Relaxed structures: Fm-3m NdTe(100) on P-6m2 WC(10-10)

2 cells of NdTe(100) on 5 of WC(10-10), with [010] along [1-21-6]; the film is strained by +2.5% and −0.1% in the plane and −0.1% along its normal. The learned potential PET-MAD placed the film on the substrate, for up to three pairs of terminations. DFT then relaxed up to 6 Å on each side of the interface, with the rest of the substrate held and the rest of the film rigid, and the same atoms of each slab alone.

The interface (25 C, 8 Nd, 8 Te and 25 W atoms), relaxed in r2SCAN+rVV10:
66
Lattice="-5.6658 2.9049 0 -2.8329 -5.8098 0 0 0 38.4" pbc="T T F"
W -5.668 -2.905 7.216
W -2.835 -2.905 7.216
W -5.668 0 7.216
W -2.835 0 7.216
W -0.002 0 7.216
C -4.253 -4.358 7.943
C -7.086 -1.453 7.943
C -4.253 -1.453 7.943
C -1.42 -1.453 7.943
C -4.253 1.452 7.943
W -2.834 -4.357 9.648
W -5.667 -1.452 9.648
W -2.834 -1.452 9.648
W -5.667 1.452 9.648
W -2.834 1.452 9.648
C -7.087 -2.905 10.504
C -4.254 -2.905 10.504
C -1.421 -2.905 10.504
C -4.254 0 10.504
C -1.421 0 10.504
W -5.666 -2.905 12.178
W -2.833 -2.905 12.178
W -5.666 0 12.178
W -2.833 0 12.178
W 0 0 12.178
C -4.249 -4.357 13.016
C -7.082 -1.452 13.016
C -4.249 -1.452 13.016
C -1.416 -1.452 13.016
C -4.249 1.452 13.016
W -5.661 -4.354 14.69
W -2.831 -4.352 14.703
W -5.665 -1.452 14.693
W -2.833 -1.455 14.704
W -5.668 1.45 14.69
C -7.077 -2.899 15.512
C -4.251 -0.003 15.512
C -1.415 0.001 15.54
C -4.238 -2.908 15.551
C -1.425 -2.899 15.552
W -8.479 -2.884 17.198
W -5.65 -2.914 17.209
W -5.676 0.016 17.209
W -2.844 -0.016 17.204
W -2.83 -2.902 17.279
C -4.247 1.453 17.765
C -4.263 -4.39 17.997
C -7.047 -1.463 17.982
C -4.279 -1.439 17.974
C -1.393 -1.41 17.997
Nd -5.637 -1.426 20.157
Nd -1.377 0.031 20.168
Te -2.795 -2.868 21.116
Te -4.204 1.482 21.099
Nd -2.756 -2.856 24.188
Te -5.589 -1.403 24.18
Te -1.339 0.05 24.177
Nd -4.172 1.502 24.195
Te -2.754 -2.853 27.321
Te -4.171 1.505 27.321
Nd -5.586 -1.401 27.483
Nd -1.337 0.051 27.483
Nd -2.746 -2.853 30.404
Nd -4.162 1.505 30.404
Te -5.579 -1.401 30.83
Te -1.329 0.051 30.83

The strained slab of Fm-3m NdTe(100) alone (8 Nd and 8 Te atoms), relaxed in r2SCAN+rVV10:
16
Lattice="-5.6658 2.9049 0 -2.8329 -5.8098 0 0 0 24" pbc="T T F"
Te -2.692 -2.822 7.003
Te -4.109 1.535 7.003
Nd -5.525 -1.37 7.498
Nd -1.276 0.083 7.498
Nd -2.693 -2.821 10.231
Nd -4.109 1.536 10.231
Te -5.526 -1.369 10.557
Te -1.277 0.083 10.557
Te -2.694 -2.818 13.542
Te -4.111 1.539 13.542
Nd -5.526 -1.367 13.704
Nd -1.277 0.085 13.704
Nd -2.686 -2.819 16.626
Nd -4.103 1.539 16.626
Te -5.519 -1.367 17.052
Te -1.27 0.085 17.052
